Relaxed surfaces of CsTb7Cu12Ni4Sb2Si14 (P4/mmm)

Miller indices refer to the conventional cell with roughly a = 4.0 Å, c = 43.0 Å. A slab's termination, or an adsorbate's site, needn't be the most stable one. Unless it was free, the lattice is the bulk crystal's, which may come from another functional.

A (001) slab (2 Cs, 24 Cu, 8 Ni, 4 Sb, 28 Si and 14 Tb atoms), relaxed in r2SCAN:
80
Lattice="5.6207 0 0 0 5.6207 0 0 0 59.1475" pbc="T T F"
Cs 0 0 8.507
Sb 2.81 0 10.864
Sb 0 2.81 10.864
Cu 1.399 1.399 12.55
Cu 4.222 1.399 12.55
Cu 1.399 4.222 12.55
Cu 4.222 4.222 12.55
Si 0 0 13.838
Si 2.81 2.81 13.813
Tb 2.81 0 14.938
Tb 0 2.81 14.938
Si 0 0 16.205
Si 2.81 2.81 16.195
Ni 1.407 1.407 17.345
Ni 4.214 1.407 17.345
Ni 1.407 4.214 17.345
Ni 4.214 4.214 17.345
Si 2.81 0 18.479
Si 0 2.81 18.479
Tb 0 0 19.713
Tb 2.81 2.81 19.715
Si 2.81 0 20.867
Si 0 2.81 20.867
Cu 1.406 1.406 22.175
Cu 4.215 1.406 22.175
Cu 1.406 4.215 22.175
Cu 4.215 4.215 22.175
Si 0 0 23.46
Si 2.81 2.81 23.461
Tb 2.81 0 24.64
Tb 0 2.81 24.64
Si 0 0 25.811
Si 2.81 2.81 25.812
Cu 1.405 1.405 27.107
Cu 4.216 1.405 27.107
Cu 1.405 4.216 27.107
Cu 4.216 4.216 27.107
Si 2.81 0 28.396
Si 0 2.81 28.396
Tb 0 0 29.574
Tb 2.81 2.81 29.574
Si 2.81 0 30.752
Si 0 2.81 30.752
Cu 1.405 1.405 32.04
Cu 4.215 1.405 32.04
Cu 1.405 4.215 32.04
Cu 4.215 4.215 32.04
Si 0 0 33.336
Si 2.81 2.81 33.336
Tb 2.81 0 34.508
Tb 0 2.81 34.508
Si 0 0 35.686
Si 2.81 2.81 35.687
Cu 1.405 1.405 36.972
Cu 4.216 1.405 36.972
Cu 1.405 4.216 36.972
Cu 4.216 4.216 36.972
Si 2.81 0 38.28
Si 0 2.81 38.28
Tb 0 0 39.432
Tb 2.81 2.81 39.434
Si 2.81 0 40.669
Si 0 2.81 40.669
Ni 1.403 1.403 41.803
Ni 4.217 1.403 41.803
Ni 1.403 4.217 41.803
Ni 4.217 4.217 41.803
Si 2.81 2.81 42.942
Si 0 0 42.953
Tb 2.81 0 44.209
Tb 0 2.81 44.209
Si 0 0 45.335
Si 2.81 2.81 45.31
Cu 1.412 1.412 46.598
Cu 4.209 1.412 46.598
Cu 1.412 4.209 46.598
Cu 4.209 4.209 46.598
Sb 2.81 0 48.284
Sb 0 2.81 48.284
Cs 2.81 2.81 50.641

A (101) slab (3 Cs, 36 Cu, 12 Ni, 6 Sb, 42 Si and 21 Tb atoms), relaxed in r2SCAN with the first 50 atoms held:
120
Lattice="3.9744 0 0 0 42.9518 0 0 0 29.5781" pbc="T T F"
Tb 1.987 6.174 12.524
Si 0 27.011 12.464
Cu 1.987 28.292 12.584
Ni 0 8.568 12.746
Tb 0 30.742 12.811
Si 1.987 9.693 12.851
Ni 1.987 33.097 13.03
Si 1.987 12.072 13.072
Si 0 34.234 13.136
Cu 0 13.373 13.193
Tb 1.987 15.827 13.421
Si 0 36.598 13.355
Cu 1.987 37.867 13.473
Cu 0 18.284 13.649
Si 1.987 19.57 13.769
Cs 0 42.216 13.878
Si 1.987 21.91 13.986
Cu 0 23.197 14.106
Cu 1.987 3.614 14.282
Tb 1.987 25.653 14.334
Si 0 4.883 14.4
Si 0 7.247 14.619
Cu 0 28.108 14.562
Ni 1.987 8.384 14.725
Si 1.987 29.408 14.683
Tb 0 10.739 14.944
Si 1.987 31.788 14.904
Ni 0 32.913 15.009
Cu 1.987 13.189 15.172
Tb 1.987 35.306 15.231
Si 0 14.47 15.291
Si 0 16.808 15.508
Cu 0 37.683 15.452
Cu 1.987 18.1 15.628
Sb 1.987 39.358 15.608
Tb 0 20.556 15.856
Sb 1.987 1.755 16.105
Cu 1.987 23.013 16.085
Si 0 24.305 16.205
Cu 0 3.43 16.26
Si 0 26.643 16.422
Tb 1.987 5.807 16.481
Cu 1.987 27.924 16.541
Ni 0 8.2 16.704
Si 1.987 9.325 16.808
Tb 0 30.374 16.769
Si 1.987 11.705 17.029
Ni 1.987 32.729 16.987
Si 0 33.866 17.093
Cu 0 13.005 17.15
Sb 1.987 3.881 7.101
Cu 0 4.502 8.396
Tb 1.987 6.83 8.589
Si 1.987 10.127 8.769
Cs 0 0.899 8.929
Ni 0 9.102 9.015
Si 1.987 12.551 8.968
Cu 0 13.684 9.332
Tb 1.987 16.174 9.577
Si 1.987 19.933 9.675
Cu 0 18.743 9.827
Si 1.987 22.301 9.895
Cu 1.987 4.124 10.036
Cu 0 23.444 10.264
Si 0 5.362 10.459
Tb 1.987 26.023 10.5
Si 1.987 29.716 10.592
Si 0 7.683 10.7
Cu 0 28.533 10.737
Ni 1.987 8.838 10.75
Si 1.987 32.151 10.852
Tb 0 11.141 10.972
Cu 1.987 13.534 11.208
Ni 0 33.123 11.247
Sb 1.987 39.338 11.177
Si 0 14.834 11.32
Tb 1.987 35.579 11.353
Si 0 17.183 11.529
Cu 0 37.899 11.521
Cu 1.987 18.498 11.663
Sb 1.987 2.26 11.927
Tb 0 20.923 11.902
Cu 1.987 23.35 12.111
Si 0 24.666 12.223
Cu 0 3.866 12.273
Tb 1.987 15.453 17.372
Si 0 36.229 17.36
Cu 1.987 37.494 17.435
Cu 0 17.882 17.615
Si 1.987 19.193 17.744
Cu 1.987 3.433 18.026
Si 1.987 21.541 17.956
Cu 0 22.855 18.07
Cs 0 41.805 18.179
Tb 1.987 25.278 18.288
Si 0 4.569 18.451
Ni 1.987 7.945 18.485
Cu 0 27.689 18.542
Si 0 6.938 18.687
Si 1.987 28.998 18.683
Tb 0 10.31 18.8
Si 1.987 31.356 18.765
Ni 0 32.49 18.937
Cu 1.987 12.929 18.991
Tb 1.987 34.814 19.192
Si 0 14.068 19.369
Cu 1.987 17.632 19.445
Si 0 16.434 19.591
Cu 0 37.143 19.599
Sb 1.987 38.832 19.647
Tb 0 20.207 19.686
Cu 1.987 22.742 19.924
Si 0 23.884 20.29
Cu 1.987 27.429 20.372
Si 0 26.244 20.527
Tb 0 30.074 20.648
Ni 1.987 32.324 20.723
Si 0 33.243 21.168
Cu 1.987 36.777 21.219
Si 0 35.577 21.429

A (115) slab (4 Cs, 48 Cu, 16 Ni, 8 Sb, 56 Si and 28 Tb atoms), relaxed in r2SCAN with the first 69 atoms held:
160
Lattice="5.6207 0 0 2.8103 45.0167 0 0 0 29.6348" pbc="T T F"
Cu 1.405 9.338 12.508
Cu 4.215 9.338 12.508
Si 5.621 5.388 12.689
Si 2.81 23.491 12.721
Tb 2.81 32.459 12.709
Cu 1.405 19.589 12.918
Cu 4.215 19.589 12.918
Sb 5.621 42.305 12.986
Tb 2.81 6.562 13.075
Si 2.81 15.69 13.116
Si 5.621 33.515 13.056
Ni 4.215 29.736 13.293
Ni 7.026 29.736 13.293
Si 5.621 7.659 13.435
Tb 5.621 16.806 13.482
Si 5.621 25.954 13.53
Ni 1.405 3.876 13.671
Ni 4.215 3.876 13.671
Si 2.81 17.923 13.849
Si 5.621 0.097 13.909
Tb 2.81 27.051 13.89
Cu 1.405 14.024 14.047
Cu 4.215 14.024 14.047
Sb 2.81 36.325 13.979
Si 2.81 10.122 14.244
Tb 2.81 1.154 14.256
Si 5.621 28.224 14.276
Cu 4.215 24.275 14.457
Cu 7.026 24.275 14.457
Si 5.621 2.353 14.65
Tb 5.621 11.242 14.612
Si 5.621 20.383 14.657
Cu 4.215 34.288 14.789
Cu 7.026 34.288 14.789
Cs 5.621 38.876 14.817
Cu 4.215 43.465 14.846
Cu 7.026 43.465 14.846
Si 2.81 12.353 14.977
Tb 2.81 21.494 15.023
Si 2.81 30.383 14.985
Cu 1.405 8.461 15.178
Cu 4.215 8.461 15.178
Si 2.81 4.511 15.359
Si 5.621 22.614 15.39
Tb 5.621 31.581 15.379
Cu 1.405 18.712 15.587
Cu 4.215 18.712 15.587
Tb 5.621 5.685 15.745
Si 2.81 32.638 15.726
Sb 2.81 41.427 15.656
Si 5.621 14.813 15.786
Ni 4.215 28.859 15.963
Ni 7.026 28.859 15.963
Si 2.81 6.782 16.105
Tb 2.81 15.929 16.152
Si 2.81 25.077 16.2
Ni 1.405 2.999 16.341
Ni 4.215 2.999 16.341
Si 5.621 17.045 16.519
Tb 5.621 26.174 16.56
Sb 5.621 35.448 16.649
Si 5.621 44.237 16.579
Cu 1.405 13.147 16.717
Cu 4.215 13.147 16.717
Tb 5.621 0.277 16.926
Si 5.621 9.245 16.914
Si 2.81 27.347 16.946
Cu 4.215 23.397 17.127
Cu 7.026 23.397 17.127
Si 5.621 27.776 8.068
Sb 2.81 37.732 8.368
Tb 2.81 28.827 8.639
Cs 5.621 42.25 8.833
Si 5.621 29.858 9.061
Si 5.621 22.138 9.224
Cu 4.318 26.171 9.194
Cu 6.923 26.171 9.194
Sb 5.621 38.389 9.644
Si 2.81 32.219 9.737
Tb 2.81 23.247 9.762
Si 5.621 24.354 9.925
Cu 4.327 36.2 9.925
Cu 6.914 36.2 9.925
Sb 2.81 44.611 9.937
Tb 5.621 33.283 10.087
Si 2.81 34.481 10.253
Si 5.621 16.525 10.352
Cu 1.287 20.576 10.389
Cu 4.334 20.576 10.389
Ni 4.205 30.67 10.576
Ni 7.037 30.67 10.576
Si 2.81 26.834 10.827
Tb 2.81 17.662 10.883
Si 5.621 18.741 11.085
Si 2.81 0.92 11.231
Ni 1.49 4.747 11.18
Ni 4.13 4.747 11.18
Tb 5.621 27.98 11.31
Si 5.621 10.931 11.513
Cu 1.322 14.97 11.493
Cu 4.299 14.97 11.493
Tb 5.621 2.16 11.6
Si 2.81 29.131 11.597
Cu 4.236 25.161 11.761
Cu 7.005 25.161 11.761
Cs 2.81 39.92 11.814
Si 2.81 3.16 11.976
Tb 2.81 12.084 12.005
Si 2.81 21.261 11.975
Cu 4.183 35.114 12.14
Cu 7.058 35.114 12.14
Si 5.621 13.157 12.204
Cu 4.19 44.355 12.161
Cu 7.051 44.355 12.161
Si 5.621 31.254 12.317
Tb 5.621 22.466 12.412
Tb 2.81 10.272 17.221
Si 2.81 1.482 17.299
Si 2.81 19.579 17.432
Cu 4.333 33.3 17.373
Cu 6.909 33.3 17.373
Cu 4.202 42.602 17.524
Cu 7.039 42.602 17.524
Tb 5.621 20.65 17.63
Si 5.621 29.587 17.627
Si 5.621 11.478 17.661
Cu 1.435 7.591 17.873
Cu 4.186 7.591 17.873
Si 5.621 3.638 18.018
Tb 2.81 30.628 18.002
Cu 1.488 17.766 18.141
Cu 4.132 17.766 18.141
Si 2.81 21.805 18.122
Tb 2.81 4.787 18.318
Sb 5.621 40.39 18.289
Cs 2.81 37.592 18.373
Si 2.81 13.999 18.542
Ni 4.279 28.034 18.451
Ni 6.962 28.034 18.451
Si 5.621 31.752 18.576
Si 5.621 5.929 18.803
Tb 5.621 15.074 18.753
Ni 1.409 2.126 19.021
Ni 4.212 2.126 19.021
Cu 1.524 12.165 19.244
Cu 4.096 12.165 19.244
Si 2.81 16.211 19.284
Si 2.81 43.428 19.438
Tb 5.621 44.568 19.578
Si 2.81 8.396 19.717
Tb 5.621 9.496 19.876
Cu 4.33 41.801 19.894
Cu 6.911 41.801 19.894
Si 5.621 0.675 19.951
Cu 1.508 6.579 20.437
Cu 4.112 6.579 20.437
Si 2.81 10.609 20.416
Si 2.81 2.91 20.553
Tb 5.621 3.923 20.981
Si 2.81 4.979 21.575

A (116) slab (4 Cs, 48 Cu, 16 Ni, 8 Sb, 56 Si and 28 Tb atoms), relaxed in r2SCAN with the first 68 atoms held:
160
Lattice="5.6207 0 0 0 45.9716 0 0 0 28.3114" pbc="T T F"
Tb 0 21.391 12.036
Ni 1.405 2.851 12.278
Ni 4.215 2.851 12.278
Si 0 6.641 12.262
Si 0 45.036 12.296
Si 2.81 14.677 12.409
Cu 1.405 18.581 12.438
Cu 4.215 18.581 12.438
Si 2.81 22.488 12.468
Si 0 30.267 12.514
Cu 1.405 34.177 12.545
Cu 4.215 34.177 12.545
Tb 2.81 0.099 12.704
Tb 0 15.77 12.84
Cs 2.81 38.756 12.84
Tb 2.81 31.441 12.977
Cu 1.405 43.335 13.135
Cu 4.215 43.335 13.135
Si 0 1.273 13.166
Si 2.81 9.053 13.213
Cu 1.405 12.96 13.243
Cu 4.215 12.96 13.243
Si 2.81 16.863 13.271
Si 0 24.9 13.419
Ni 1.405 28.689 13.403
Ni 4.215 28.689 13.403
Si 0 32.476 13.385
Tb 0 10.149 13.645
Tb 2.81 25.974 13.842
Sb 0 41.254 13.825
Si 2.81 3.387 14
Cu 1.405 7.34 14.048
Cu 4.215 7.34 14.048
Si 2.81 11.237 14.074
Si 0 19.272 14.221
Cu 1.405 23.169 14.247
Cu 4.215 23.169 14.247
Si 0 27.123 14.296
Tb 0 4.536 14.453
Sb 2.81 35.227 14.47
Tb 2.81 20.36 14.65
Ni 1.405 1.82 14.892
Ni 4.215 1.82 14.892
Si 2.81 5.61 14.876
Si 2.81 44.005 14.91
Si 0 13.646 15.024
Cu 1.405 17.55 15.052
Cu 4.215 17.55 15.052
Si 0 21.457 15.082
Si 2.81 29.236 15.129
Cu 1.405 33.146 15.16
Cu 4.215 33.146 15.16
Tb 0 45.04 15.318
Tb 2.81 14.739 15.455
Cs 0 37.725 15.455
Tb 0 30.41 15.592
Cu 1.405 42.304 15.75
Cu 4.215 42.304 15.75
Si 2.81 0.242 15.781
Si 0 8.022 15.827
Cu 1.405 11.929 15.857
Cu 4.215 11.929 15.857
Si 0 15.832 15.886
Si 2.81 23.869 16.033
Ni 1.405 27.658 16.017
Ni 4.215 27.658 16.017
Si 2.81 31.445 16
Tb 2.81 9.118 16.259
Si 0 26.984 8.059
Tb 2.81 28.014 8.712
Si 0 21.315 8.865
Cu 1.31 25.329 9.096
Cu 4.31 25.329 9.096
Si 0 28.992 9.192
Si 2.81 0.232 9.475
Tb 2.81 22.398 9.486
Sb 2.81 37.248 9.53
Cs 0 40.29 9.534
Si 0 15.677 9.693
Si 0 23.479 9.714
Cu 1.309 19.692 9.931
Cu 4.311 19.692 9.931
Si 2.81 31.179 9.951
Cu 1.542 35.121 10.029
Cu 4.078 35.121 10.029
Tb 0 1.268 10.186
Tb 2.81 16.781 10.292
Tb 0 32.353 10.397
Si 0 10.058 10.5
Cu 1.468 44.584 10.516
Cu 4.153 44.584 10.516
Si 0 17.847 10.555
Si 2.81 2.194 10.68
Cu 1.323 14.065 10.744
Cu 4.297 14.065 10.744
Si 2.81 33.344 10.68
Si 2.81 25.883 10.775
Ni 1.392 29.676 10.781
Ni 4.229 29.676 10.781
Tb 2.81 11.159 11.097
Sb 2.81 42.463 11.112
Tb 0 26.991 11.321
Si 0 12.225 11.358
Sb 0 36.492 11.427
Si 0 4.424 11.47
Cu 1.326 8.444 11.544
Cu 4.295 8.444 11.544
Si 2.81 20.296 11.582
Cu 1.368 24.175 11.606
Cu 4.253 24.175 11.606
Si 2.81 28.122 11.693
Tb 2.81 5.536 11.89
Tb 0 24.949 16.456
Si 0 2.415 16.598
Cu 1.446 6.336 16.69
Cu 4.174 6.336 16.69
Si 0 10.215 16.716
Cu 1.49 22.06 16.755
Cu 4.131 22.06 16.755
Sb 2.81 40.099 16.758
Si 2.81 18.284 16.936
Si 2.81 26.078 16.904
Tb 2.81 3.498 17.005
Sb 0 34.11 17.144
Tb 0 19.347 17.199
Ni 1.4 0.852 17.446
Ni 4.221 0.852 17.446
Si 0 4.632 17.526
Cu 1.486 16.445 17.55
Cu 4.135 16.445 17.55
Si 0 43.095 17.577
Si 2.81 12.667 17.737
Si 0 28.27 17.72
Cu 1.308 31.959 17.711
Cu 4.313 31.959 17.711
Si 2.81 20.443 17.805
Tb 2.81 44.1 17.95
Tb 0 13.735 18.006
Tb 2.81 29.278 18.16
Cu 1.258 41.319 18.288
Cu 4.363 41.319 18.288
Cu 1.499 10.826 18.365
Cu 4.122 10.826 18.365
Ni 1.34 26.669 18.45
Ni 4.28 26.669 18.45
Si 0 45.282 18.397
Si 2.81 7.052 18.576
Si 2.81 14.834 18.601
Tb 0 8.108 18.804
Si 0 30.363 18.814
Cs 2.81 36.302 18.814
Sb 0 39.207 18.813
Si 2.81 1.423 19.179
Cu 1.515 5.193 19.171
Cu 4.105 5.193 19.171
Si 2.81 9.209 19.433
Tb 0 2.476 19.64
Ni 1.46 45.838 19.948
Ni 4.161 45.838 19.948
Si 2.81 3.547 20.202

A (115) slab (4 Cs, 48 Cu, 16 Ni, 8 Sb, 56 Si and 28 Tb atoms), relaxed in r2SCAN with the first 72 atoms held:
160
Lattice="5.6207 0 0 2.8103 45.0167 0 0 0 29.8711" pbc="T T F"
Cu 1.405 9.338 12.508
Cu 4.215 9.338 12.508
Si 5.621 5.388 12.689
Si 2.81 23.491 12.721
Tb 2.81 32.459 12.709
Cu 1.405 19.589 12.918
Cu 4.215 19.589 12.918
Sb 5.621 42.305 12.986
Tb 2.81 6.562 13.075
Si 2.81 15.69 13.116
Si 5.621 33.515 13.056
Ni 4.215 29.736 13.293
Ni 7.026 29.736 13.293
Si 5.621 7.659 13.435
Tb 5.621 16.806 13.482
Si 5.621 25.954 13.53
Ni 1.405 3.876 13.671
Ni 4.215 3.876 13.671
Si 2.81 17.923 13.849
Si 5.621 0.097 13.909
Tb 2.81 27.051 13.89
Cu 1.405 14.024 14.047
Cu 4.215 14.024 14.047
Sb 2.81 36.325 13.979
Si 2.81 10.122 14.244
Tb 2.81 1.154 14.256
Si 5.621 28.224 14.276
Cu 4.215 24.275 14.457
Cu 7.026 24.275 14.457
Si 5.621 2.353 14.65
Tb 5.621 11.242 14.612
Si 5.621 20.383 14.657
Cu 4.215 34.288 14.789
Cu 7.026 34.288 14.789
Cs 5.621 38.876 14.817
Cu 4.215 43.465 14.846
Cu 7.026 43.465 14.846
Si 2.81 12.353 14.977
Tb 2.81 21.494 15.023
Si 2.81 30.383 14.985
Cu 1.405 8.461 15.178
Cu 4.215 8.461 15.178
Si 2.81 4.511 15.359
Si 5.621 22.614 15.39
Tb 5.621 31.581 15.379
Cu 1.405 18.712 15.587
Cu 4.215 18.712 15.587
Tb 5.621 5.685 15.745
Si 2.81 32.638 15.726
Sb 2.81 41.427 15.656
Si 5.621 14.813 15.786
Ni 4.215 28.859 15.963
Ni 7.026 28.859 15.963
Si 2.81 6.782 16.105
Tb 2.81 15.929 16.152
Si 2.81 25.077 16.2
Ni 1.405 2.999 16.341
Ni 4.215 2.999 16.341
Si 5.621 17.045 16.519
Tb 5.621 26.174 16.56
Sb 5.621 35.448 16.649
Si 5.621 44.237 16.579
Cu 1.405 13.147 16.717
Cu 4.215 13.147 16.717
Tb 5.621 0.277 16.926
Si 5.621 9.245 16.914
Si 2.81 27.347 16.946
Cu 4.215 23.397 17.127
Cu 7.026 23.397 17.127
Si 2.81 1.476 17.32
Tb 2.81 10.364 17.282
Si 2.81 19.505 17.327
Si 5.62 27.737 8.049
Cs 5.621 40.943 8.577
Tb 2.81 28.803 8.651
Sb 2.809 38.08 9.004
Si 5.62 29.798 9.08
Si 5.621 22.125 9.219
Cu 4.312 26.144 9.183
Cu 6.929 26.145 9.183
Cu 7.153 35.971 9.55
Cu 4.088 35.971 9.55
Si 2.81 32.011 9.705
Cu 1.315 0.13 9.76
Cu 4.307 0.13 9.761
Tb 2.81 23.239 9.759
Si 5.621 24.339 9.922
Tb 5.621 33.2 10.073
Sb 2.811 43.082 10.173
Si 5.621 16.521 10.349
Si 2.81 34.222 10.268
Cu 1.288 20.569 10.39
Cu 4.333 20.569 10.39
Ni 4.233 30.569 10.631
Ni 7.008 30.569 10.631
Si 2.81 26.789 10.827
Tb 2.81 17.657 10.881
Sb 5.62 37.45 10.871
Si 2.811 1.139 11.132
Si 5.621 18.735 11.087
Tb 5.621 27.921 11.315
Si 5.621 10.925 11.513
Cu 1.322 14.967 11.494
Cu 4.299 14.967 11.494
Si 2.81 29.069 11.621
Tb 5.621 2.156 11.665
Cu 4.245 25.139 11.765
Cu 6.996 25.139 11.765
Tb 2.811 12.081 12.003
Si 2.81 21.258 11.975
Cu 4.22 35.173 12.048
Cu 7.021 35.173 12.048
Si 2.81 3.241 12.086
Si 5.621 13.154 12.203
Cs 2.81 39.9 12.197
Cu 4.213 44.353 12.158
Cu 7.029 44.353 12.158
Si 5.621 31.255 12.339
Tb 5.621 22.455 12.414
Cu 4.34 33.299 17.363
Cu 6.901 33.299 17.363
Cu 4.238 42.588 17.527
Cu 7.004 42.588 17.528
Tb 5.621 20.631 17.63
Si 5.621 29.59 17.625
Si 5.621 11.484 17.669
Cu 1.438 7.6 17.874
Cu 4.183 7.6 17.874
Si 5.621 3.661 18.021
Tb 2.81 30.625 18.003
Cu 4.138 17.746 18.15
Si 2.81 21.749 18.079
Cu 1.483 17.746 18.15
Tb 2.81 4.752 18.363
Ni 4.283 28.033 18.45
Ni 6.959 28.035 18.451
Si 2.81 13.988 18.554
Si 5.621 31.755 18.577
Cs 2.81 38.724 18.608
Si 5.621 5.932 18.802
Tb 5.621 15.067 18.756
Ni 1.389 2.122 18.965
Ni 4.231 2.122 18.965
Si 2.81 43.31 19.215
Cu 1.496 12.187 19.285
Cu 4.124 12.187 19.285
Si 2.81 16.201 19.289
Sb 5.62 41.439 19.446
Tb 5.621 44.504 19.647
Si 2.81 8.426 19.712
Si 5.621 0.547 19.945
Tb 5.621 9.496 19.881
Cu 1.519 6.595 20.409
Cu 4.102 6.595 20.409
Si 2.81 10.63 20.438
Si 2.81 2.801 20.663
Tb 5.621 3.911 21.053
Ni 1.374 1.331 21.491
Ni 4.247 1.331 21.491
Si 2.81 4.999 21.53

A (101) slab (3 Cs, 36 Cu, 12 Ni, 6 Sb, 42 Si and 21 Tb atoms), relaxed in r2SCAN with the first 43 atoms held:
120
Lattice="3.9744 0 0 0 42.9518 0 0 0 28.0238" pbc="T T F"
Tb 0 20.924 11.919
Cu 1.987 23.381 12.147
Sb 1.987 2.122 12.168
Cu 0 3.798 12.323
Si 0 24.672 12.267
Tb 1.987 6.174 12.544
Si 0 27.011 12.485
Cu 1.987 28.292 12.604
Ni 0 8.568 12.767
Tb 0 30.742 12.831
Si 1.987 9.693 12.871
Si 1.987 12.072 13.092
Ni 1.987 33.097 13.05
Cu 0 13.373 13.213
Si 0 34.234 13.156
Tb 1.987 15.827 13.441
Si 0 36.598 13.376
Cu 1.987 37.867 13.494
Cu 0 18.284 13.669
Si 1.987 19.57 13.789
Cs 0 42.216 13.898
Si 1.987 21.91 14.006
Cu 0 23.197 14.126
Cu 1.987 3.614 14.302
Si 0 4.883 14.42
Tb 1.987 25.653 14.354
Si 0 7.247 14.64
Cu 0 28.108 14.582
Ni 1.987 8.384 14.745
Si 1.987 29.408 14.703
Si 1.987 31.788 14.924
Tb 0 10.739 14.964
Ni 0 32.913 15.029
Cu 1.987 13.189 15.192
Si 0 14.47 15.311
Tb 1.987 35.306 15.251
Si 0 16.808 15.528
Cu 0 37.683 15.472
Cu 1.987 18.1 15.648
Sb 1.987 39.358 15.628
Tb 0 20.556 15.876
Sb 1.987 1.755 16.125
Cu 1.987 23.013 16.105
Sb 1.987 3.435 7.45
Si 0 25.17 8.256
Si 0 27.5 8.42
Cu 0 4.422 8.475
Cu 1.987 23.983 8.487
Tb 1.987 6.698 8.673
Si 1.987 10.083 8.803
Cu 1.987 28.614 8.752
Ni 0 9.049 9.045
Si 1.987 12.52 8.99
Tb 0 31.154 8.963
Si 0 34.408 9.05
Si 0 36.76 9.244
Cs 0 0.505 9.27
Ni 1.987 33.42 9.31
Cu 0 13.656 9.354
Tb 1.987 16.17 9.599
Si 1.987 19.855 9.716
Cu 1.987 37.896 9.663
Cu 0 18.699 9.855
Si 1.987 22.203 10.007
Cu 0 23.551 10.096
Cu 1.987 3.99 10.232
Tb 1.987 26.084 10.419
Si 0 5.303 10.519
Cu 0 28.484 10.649
Si 0 7.636 10.733
Si 1.987 29.777 10.724
Ni 1.987 8.799 10.781
Tb 0 11.114 10.988
Si 1.987 32.1 11.049
Ni 0 33.243 11.087
Cu 1.987 13.522 11.223
Si 0 14.819 11.337
Tb 1.987 35.575 11.284
Cu 0 37.941 11.359
Sb 1.987 39.645 11.541
Si 0 17.162 11.561
Cu 1.987 18.47 11.711
Si 0 24.314 16.246
Cu 0 3.473 16.382
Tb 1.987 5.9 16.499
Si 0 26.66 16.462
Cu 1.987 27.958 16.564
Ni 0 8.244 16.704
Si 1.987 9.394 16.752
Tb 0 30.361 16.809
Ni 1.987 32.683 17.016
Si 1.987 11.734 17.111
Si 0 33.843 17.066
Cu 0 13.051 17.21
Si 0 36.175 17.267
Tb 1.987 15.473 17.395
Cu 0 17.902 17.586
Cu 1.987 37.48 17.57
Si 1.987 19.24 17.728
Cu 1.987 3.524 18.03
Cu 0 22.768 17.972
Si 1.987 21.62 18.189
Tb 1.987 25.351 18.193
Cu 0 27.822 18.45
Si 0 4.663 18.494
Ni 1.987 8.03 18.468
Cs 0 40.844 18.588
Si 0 7.022 18.715
Tb 0 10.28 18.816
Si 1.987 28.956 18.803
Ni 0 32.424 18.751
Cu 1.987 12.991 19.047
Si 1.987 31.391 18.991
Tb 1.987 34.784 19.124
Cu 0 37.096 19.29
Si 0 14.14 19.414
Cu 1.987 17.686 19.456
Si 0 16.51 19.608
Tb 0 19.96 19.655
Sb 1.987 37.905 20.457

A (100) slab (3 Cs, 36 Cu, 12 Ni, 6 Sb, 42 Si and 21 Tb atoms), relaxed in r2SCAN with the first 40 atoms held:
120
Lattice="3.9744 0 0 0 42.7675 0 0 0 26.316" pbc="T T F"
Cs 0 0 12.164
Cu 1.987 4.368 12.164
Si 0 5.643 12.164
Si 0 8.017 12.164
Ni 1.987 9.159 12.164
Tb 0 11.524 12.164
Cu 1.987 13.985 12.164
Si 0 15.271 12.164
Si 0 17.62 12.164
Cu 1.987 18.917 12.164
Tb 0 21.384 12.164
Cu 1.987 23.851 12.164
Si 0 25.148 12.164
Si 0 27.496 12.164
Cu 1.987 28.783 12.164
Tb 0 31.244 12.164
Ni 1.987 33.609 12.164
Si 0 34.751 12.164
Si 0 37.125 12.164
Cu 1.987 38.399 12.164
Sb 1.987 2.685 14.152
Cu 0 4.368 14.152
Tb 1.987 6.755 14.152
Ni 0 9.159 14.152
Si 1.987 10.289 14.152
Si 1.987 12.678 14.152
Cu 0 13.985 14.152
Tb 1.987 16.45 14.152
Cu 0 18.917 14.152
Si 1.987 20.209 14.152
Si 1.987 22.559 14.152
Cu 0 23.851 14.152
Tb 1.987 26.318 14.152
Cu 0 28.783 14.152
Si 1.987 30.089 14.152
Si 1.987 32.479 14.152
Ni 0 33.609 14.152
Tb 1.987 36.012 14.152
Cu 0 38.399 14.152
Sb 1.987 40.082 14.152
Si 0 5.848 8.031
Si 0 15.285 8.041
Si 0 27.482 8.041
Si 0 36.919 8.031
Cs 0 0 8.088
Si 0 8.21 8.066
Si 0 17.656 8.057
Si 0 25.112 8.057
Si 0 34.558 8.066
Tb 0 11.446 8.283
Cu 1.987 14.118 8.305
Cu 1.987 18.828 8.318
Tb 0 21.384 8.32
Cu 1.987 23.94 8.318
Cu 1.987 28.65 8.305
Tb 0 31.322 8.283
Cu 1.987 4.676 8.366
Ni 1.987 9.178 8.418
Ni 1.987 33.589 8.418
Cu 1.987 38.091 8.366
Cu 0 4.476 10.026
Cu 0 38.292 10.026
Sb 1.987 2.752 10.088
Si 1.987 12.711 10.13
Cu 0 14.03 10.149
Cu 0 28.738 10.149
Si 1.987 30.057 10.13
Sb 1.987 40.016 10.088
Tb 1.987 6.863 10.178
Ni 0 9.205 10.2
Tb 1.987 16.454 10.18
Cu 0 18.888 10.171
Si 1.987 20.206 10.165
Si 1.987 22.561 10.165
Cu 0 23.879 10.171
Tb 1.987 26.313 10.18
Ni 0 33.563 10.2
Tb 1.987 35.904 10.178
Si 1.987 10.355 10.264
Si 1.987 32.413 10.264
Si 0 5.688 16.105
Si 0 8.037 16.088
Cu 1.987 13.951 16.146
Cu 1.987 18.945 16.15
Tb 0 21.384 16.134
Cu 1.987 23.823 16.15
Cu 1.987 28.816 16.146
Si 0 34.731 16.088
Si 0 37.079 16.105
Cu 1.987 4.355 16.184
Ni 1.987 9.198 16.15
Tb 0 11.529 16.159
Si 0 15.259 16.155
Si 0 17.62 16.162
Si 0 25.148 16.162
Si 0 27.508 16.155
Tb 0 31.238 16.159
Ni 1.987 33.57 16.15
Cu 1.987 38.412 16.184
Cs 0 0 16.997
Ni 0 9.288 17.901
Ni 0 33.48 17.901
Tb 1.987 6.89 18.037
Cu 0 13.91 18.019
Tb 1.987 16.435 18.008
Cu 0 19.023 17.997
Cu 0 23.745 17.997
Tb 1.987 26.332 18.008
Cu 0 28.857 18.019
Tb 1.987 35.878 18.037
Cu 0 4.599 18.064
Cu 0 38.169 18.064
Si 1.987 10.295 18.235
Si 1.987 32.472 18.235
Si 1.987 12.744 18.273
Si 1.987 20.195 18.259
Si 1.987 22.573 18.259
Si 1.987 30.024 18.273
Sb 1.987 3.289 18.683
Sb 1.987 39.479 18.683
